Relaxed structures: RaSrCdSb2

In RaSrCdSb2, one Sb atom in 12 (8-fold site) was replaced by As, Te or Bi. All runs used one cell of 30 atoms, in which the atoms and the lattice relaxed.

RaSrCdSb2 (Cmc21), relaxed in r2SCAN:
{"group": "Cmc2_1", "cell": {"a": 4.892, "b": 19.161, "c": 7.875}, "sites": [["Cd", "4a", 0, 0.4091, 0.8661], ["Ra", "4a", 0, 0.2012, 0.0092], ["Sb", "4a", 0, 0.1629, 0.4641], ["Sb", "4a", 0, 0.4406, 0.491], ["Sr", "4a", 0, 0.0222, 0.7056]]}

RaSrCdSb2 (Cmc21), relaxed in r2SCAN+D4:
{"group": "Cmc2_1", "cell": {"a": 4.876, "b": 19.092, "c": 7.828}, "sites": [["Cd", "4a", 0, 0.4089, 0.8663], ["Ra", "4a", 0, 0.2012, 0.0088], ["Sb", "4a", 0, 0.1632, 0.4651], ["Sb", "4a", 0, 0.4405, 0.4903], ["Sr", "4a", 0, 0.0223, 0.7054]]}

As substituting for Sb (8-fold site) in RaSrCdSb2 (Cmc21), 1 in 12, relaxed in r2SCAN:
30
Lattice="4.8663 0.0027 -7.8162 -7.2988 9.5748 -0.003 7.2994 9.5752 -0.0033" pbc="T T T"
As 0.002 8.526 -7.789
Sb 4.858 8.436 -7.74
Sb 9.741 8.434 -7.747
Sb 4.855 3.137 -7.577
Sb 2.445 12.711 -7.574
Sb 7.299 12.699 -7.531
Cd -0.002 11.306 -6.832
Cd 4.858 11.316 -6.771
Cd 9.743 11.315 -6.788
Sr -2.368 9.136 -5.556
Sr 2.363 9.147 -5.561
Sr 7.305 9.145 -5.51
Ra 4.872 3.844 -3.966
Ra 2.437 13.418 -3.984
Ra -0.01 3.818 -3.914
Sb 2.452 1.126 -3.848
Sb -0.008 10.714 -3.848
Sb 4.856 10.692 -3.84
Sb 2.421 6.448 -3.672
Sb -2.435 6.459 -3.623
Sb 0.014 16.031 -3.609
Cd 0 7.831 -2.851
Cd 4.857 7.829 -2.876
Cd 2.442 17.41 -2.807
Sr -2.483 9.97 -1.592
Sr 2.431 10.005 -1.611
Sr 7.355 9.956 -1.59
Ra 2.436 5.727 -0.082
Ra -2.501 5.782 -0.024
Ra 0.065 15.352 -0.036

As substituting for Sb (8-fold site) in RaSrCdSb2 (Cmc21), 1 in 12, relaxed in PBEsol:
30
Lattice="4.8098 0.0028 -7.6803 -7.2143 9.4202 -0.0032 7.2148 9.4206 -0.0034" pbc="T T T"
Sb 4.802 8.287 -7.586
Sb 9.628 8.284 -7.597
As 0.002 8.381 -7.642
Sb 4.796 3.105 -7.455
Sb 2.42 12.524 -7.452
Sb 7.214 12.507 -7.407
Cd -0.002 11.132 -6.715
Cd 4.802 11.135 -6.656
Cd 9.63 11.134 -6.675
Sr -2.338 8.992 -5.454
Sr 2.333 9.002 -5.458
Sr 7.221 9.002 -5.408
Ra -0.011 3.762 -3.859
Ra 4.815 3.79 -3.91
Ra 2.41 13.207 -3.926
Sb 2.426 1.119 -3.769
Sb 4.799 10.529 -3.756
Sb -0.008 10.555 -3.765
Sb -2.406 6.339 -3.566
Sb 2.392 6.328 -3.613
Sb 0.014 15.754 -3.555
Cd 0 7.702 -2.803
Cd 4.801 7.696 -2.828
Cd 2.414 17.125 -2.76
Sr -2.451 9.805 -1.559
Sr 2.401 9.835 -1.576
Sr 7.267 9.793 -1.558
Ra 2.408 5.629 -0.092
Ra -2.475 5.684 -0.034
Ra 0.067 15.1 -0.045

As substituting for Sb (8-fold site) in RaSrCdSb2 (Cmc21), 1 in 12, relaxed in HSE06:
30
Lattice="4.8592 0.0032 -7.8127 -7.289 9.5544 -0.004 7.2895 9.5547 -0.0034" pbc="T T T"
As 0.001 8.51 -7.788
Sb 4.851 8.419 -7.736
Sb 9.726 8.417 -7.744
Sb 4.85 3.139 -7.564
Sb 2.441 12.693 -7.562
Sb 7.288 12.684 -7.521
Cd -0.002 11.286 -6.831
Cd 4.852 11.3 -6.772
Cd 9.729 11.299 -6.787
Sr 2.362 9.118 -5.553
Sr -2.368 9.109 -5.548
Sr 7.295 9.117 -5.503
Ra 4.865 3.834 -3.973
Ra 2.433 13.389 -3.993
Ra -0.01 3.81 -3.925
Sb 2.448 1.123 -3.847
Sb -0.008 10.689 -3.849
Sb 4.849 10.669 -3.838
Sb 2.418 6.425 -3.661
Sb -2.432 6.436 -3.613
Sb 0.014 15.987 -3.6
Cd 0 7.808 -2.853
Cd 4.851 7.807 -2.878
Cd 2.439 17.367 -2.808
Sr 7.343 9.945 -1.585
Sr -2.479 9.959 -1.588
Sr 2.427 9.993 -1.607
Ra 2.432 5.715 -0.092
Ra -2.494 5.769 -0.037
Ra 0.061 15.319 -0.049

Te substituting for Sb (8-fold site) in RaSrCdSb2 (Cmc21), 1 in 12, relaxed in r2SCAN:
30
Lattice="4.944 -0.0065 -7.8386 -7.4179 9.548 0.0068 7.4179 9.548 0.0091" pbc="T T T"
Te 0.009 8.36 -7.738
Sb 4.916 8.385 -7.745
Sb 9.906 8.377 -7.718
Sb 4.943 3.033 -7.563
Sb 2.475 12.602 -7.561
Sb 7.417 12.627 -7.536
Cd 4.949 11.291 -6.776
Cd 9.873 11.272 -6.793
Cd 0.01 11.584 -6.557
Sr 7.374 9.134 -5.544
Sr -2.431 9.198 -5.546
Sr 2.47 9.18 -5.518
Ra 0.002 3.813 -3.978
Ra 4.926 3.842 -3.972
Ra 2.489 13.392 -3.947
Sb 2.47 1.134 -3.837
Sb 0.001 10.716 -3.771
Sb 4.944 10.698 -3.812
Sb -2.438 6.458 -3.651
Sb 2.463 6.454 -3.662
Sb -0.024 15.987 -3.595
Cd 2.475 17.326 -3.251
Cd 0.02 7.803 -2.864
Cd 4.92 7.808 -2.869
Sr -2.495 9.902 -1.633
Sr 2.483 9.942 -1.594
Sr 7.427 9.884 -1.64
Ra 2.468 5.717 -0.083
Ra -2.448 5.656 -0.035
Ra -0.019 15.21 -0.009

Te substituting for Sb (8-fold site) in RaSrCdSb2 (Cmc21), 1 in 12, relaxed in PBEsol:
30
Lattice="4.8887 -0.0026 -7.6868 -7.3347 9.3816 0.0021 7.3344 9.3814 0.004" pbc="T T T"
Te 0.006 8.218 -7.597
Sb 4.866 8.226 -7.581
Sb 9.792 8.215 -7.558
Sb 4.888 3.003 -7.431
Sb 2.445 12.4 -7.435
Sb 7.334 12.431 -7.407
Cd 4.896 11.096 -6.657
Cd 9.763 11.079 -6.669
Cd 0.008 11.314 -6.488
Sr -2.414 9.046 -5.434
Sr 2.444 9.037 -5.415
Sr 7.301 8.987 -5.431
Ra -0.001 3.763 -3.904
Ra 4.875 3.787 -3.903
Ra 2.46 13.174 -3.889
Sb 2.442 1.146 -3.742
Sb 0.003 10.546 -3.688
Sb 4.888 10.532 -3.725
Sb -2.413 6.337 -3.581
Sb 2.435 6.33 -3.613
Sb -0.022 15.697 -3.537
Cd 2.446 17.032 -3.134
Cd 0.023 7.664 -2.815
Cd 4.864 7.664 -2.819
Sr -2.458 9.724 -1.605
Sr 7.333 9.712 -1.608
Sr 2.456 9.76 -1.563
Ra 2.44 5.606 -0.102
Ra -2.421 5.556 -0.045
Ra -0.018 14.94 -0.027

Te substituting for Sb (8-fold site) in RaSrCdSb2 (Cmc21), 1 in 12, relaxed in HSE06:
30
Lattice="4.923 -0.0076 -7.8485 -7.387 9.5588 0.0077 7.3873 9.5591 0.0111" pbc="T T T"
Te 0.007 8.376 -7.753
Sb 4.894 8.402 -7.759
Sb 9.867 8.393 -7.735
Sb 4.923 3.057 -7.562
Sb 2.463 12.635 -7.559
Sb 7.386 12.656 -7.534
Cd 4.927 11.301 -6.784
Cd 9.834 11.282 -6.799
Cd 0.008 11.574 -6.577
Sr 7.347 9.132 -5.54
Sr -2.426 9.188 -5.539
Sr 2.462 9.172 -5.511
Ra 0.006 3.816 -3.997
Ra 4.898 3.845 -3.985
Ra 2.482 13.402 -3.96
Sb 2.459 1.124 -3.843
Sb 0 10.718 -3.782
Sb 4.925 10.699 -3.818
Sb 2.452 6.45 -3.655
Sb -2.43 6.449 -3.646
Sb -0.021 15.988 -3.598
Cd 2.464 17.339 -3.212
Cd 0.016 7.807 -2.866
Cd 4.905 7.81 -2.871
Sr -2.482 9.94 -1.623
Sr 7.394 9.925 -1.63
Sr 2.472 9.971 -1.588
Ra -2.435 5.668 -0.061
Ra 2.458 5.733 -0.1
Ra -0.021 15.233 -0.039

Bi substituting for Sb (8-fold site) in RaSrCdSb2 (Cmc21), 1 in 12, relaxed in r2SCAN:
30
Lattice="4.9001 -0.0047 -7.8933 -7.3502 9.582 0.0057 7.3502 9.582 0.0057" pbc="T T T"
Bi 0 8.39 -7.785
Sb 4.902 8.441 -7.82
Sb 9.799 8.441 -7.818
Sb 4.904 3.111 -7.597
Sb 2.446 12.693 -7.594
Sb 7.35 12.7 -7.61
Cd 0.001 11.33 -6.804
Cd 4.903 11.322 -6.831
Cd 9.796 11.322 -6.829
Sr -2.471 9.164 -5.553
Sr 7.347 9.157 -5.568
Sr 2.474 9.16 -5.549
Ra 0.005 3.867 -4.04
Ra 4.895 3.857 -4.019
Ra 2.45 13.44 -4.009
Sb 2.443 1.14 -3.873
Sb 0 10.721 -3.862
Sb 4.907 10.728 -3.867
Sb -2.447 6.459 -3.669
Sb -0.007 16.04 -3.667
Sb 2.454 6.465 -3.646
Cd -0.001 7.842 -2.889
Cd 4.904 7.843 -2.881
Cd 2.447 17.416 -2.909
Sr -2.447 10.011 -1.617
Sr 2.451 10.006 -1.617
Sr 7.346 10.016 -1.618
Ra -2.424 5.705 -0.092
Ra 2.449 5.727 -0.063
Ra -0.025 15.288 -0.081

Bi substituting for Sb (8-fold site) in RaSrCdSb2 (Cmc21), 1 in 12, relaxed in PBEsol:
30
Lattice="4.8453 -0.0052 -7.7471 -7.268 9.4272 0.0063 7.268 9.4273 0.0063" pbc="T T T"
Sb 4.848 8.291 -7.659
Sb 9.688 8.291 -7.656
Bi 0 8.239 -7.623
Sb 4.85 3.075 -7.471
Sb 2.418 12.503 -7.464
Sb 7.268 12.511 -7.473
Cd 4.849 11.141 -6.709
Cd 9.687 11.14 -6.707
Cd 0 11.154 -6.687
Sr 7.266 9.016 -5.459
Sr -2.443 9.023 -5.443
Sr 2.446 9.023 -5.44
Ra 0.003 3.808 -3.962
Ra 4.843 3.802 -3.952
Ra 2.422 13.232 -3.943
Sb 2.416 1.135 -3.785
Sb 0.001 10.562 -3.775
Sb 4.851 10.567 -3.78
Sb -2.419 6.339 -3.607
Sb 2.426 6.344 -3.593
Sb -0.007 15.766 -3.604
Cd 2.42 17.133 -2.862
Cd 0.001 7.712 -2.839
Cd 4.846 7.713 -2.834
Sr -2.417 9.84 -1.584
Sr 2.424 9.84 -1.58
Sr 7.261 9.841 -1.584
Ra -2.396 5.606 -0.088
Ra 2.422 5.627 -0.074
Ra -0.026 15.033 -0.081

Bi substituting for Sb (8-fold site) in RaSrCdSb2 (Cmc21), 1 in 12, relaxed in r2SCAN+D4:
30
Lattice="4.8847 -0.0042 -7.8445 -7.3269 9.5494 0.0051 7.327 9.5494 0.005" pbc="T T T"
Sb 4.886 8.411 -7.766
Sb 9.768 8.411 -7.764
Bi 0 8.362 -7.733
Sb 4.888 3.108 -7.557
Sb 2.439 12.657 -7.555
Sb 7.327 12.663 -7.572
Cd 0.001 11.296 -6.766
Cd 4.888 11.287 -6.792
Cd 9.765 11.287 -6.79
Sr -2.461 9.131 -5.518
Sr 2.465 9.126 -5.514
Sr 7.324 9.124 -5.532
Ra 4.879 3.844 -3.992
Ra 0.005 3.853 -4.014
Ra 2.442 13.393 -3.984
Sb 2.436 1.137 -3.844
Sb 0 10.686 -3.834
Sb 4.891 10.693 -3.839
Sb -2.439 6.43 -3.654
Sb -0.007 15.979 -3.653
Sb 2.446 6.437 -3.63
Cd -0.001 7.812 -2.873
Cd 4.889 7.813 -2.865
Cd 2.439 17.354 -2.894
Sr -2.439 9.979 -1.605
Sr 2.444 9.973 -1.606
Sr 7.323 9.985 -1.607
Ra -2.417 5.687 -0.09
Ra 2.441 5.707 -0.06
Ra -0.024 15.238 -0.08

Bi substituting for Sb (8-fold site) in RaSrCdSb2 (Cmc21), 1 in 12, relaxed in HSE06:
30
Lattice="4.8906 -0.0041 -7.8924 -7.3367 9.5608 0.0045 7.3367 9.5609 0.0056" pbc="T T T"
Bi -0.001 8.373 -7.786
Sb 4.891 8.424 -7.82
Sb 9.781 8.425 -7.817
Sb 4.894 3.117 -7.586
Sb 2.442 12.678 -7.584
Sb 7.337 12.683 -7.603
Cd 0.001 11.314 -6.805
Cd 4.894 11.304 -6.832
Cd 9.778 11.305 -6.83
Sr 7.333 9.125 -5.563
Sr -2.466 9.132 -5.548
Sr 2.468 9.127 -5.544
Ra 0.005 3.857 -4.055
Ra 4.885 3.848 -4.031
Ra 2.445 13.408 -4.022
Sb 2.438 1.135 -3.874
Sb 0 10.695 -3.863
Sb 4.897 10.702 -3.869
Sb -2.443 6.433 -3.661
Sb -0.006 15.993 -3.66
Sb 2.449 6.44 -3.635
Cd -0.001 7.818 -2.89
Cd 4.896 7.819 -2.882
Cd 2.442 17.371 -2.911
Sr -2.442 10.001 -1.612
Sr 2.446 9.994 -1.612
Sr 7.332 10.008 -1.613
Ra -2.419 5.694 -0.107
Ra 2.444 5.716 -0.074
Ra -0.025 15.257 -0.096
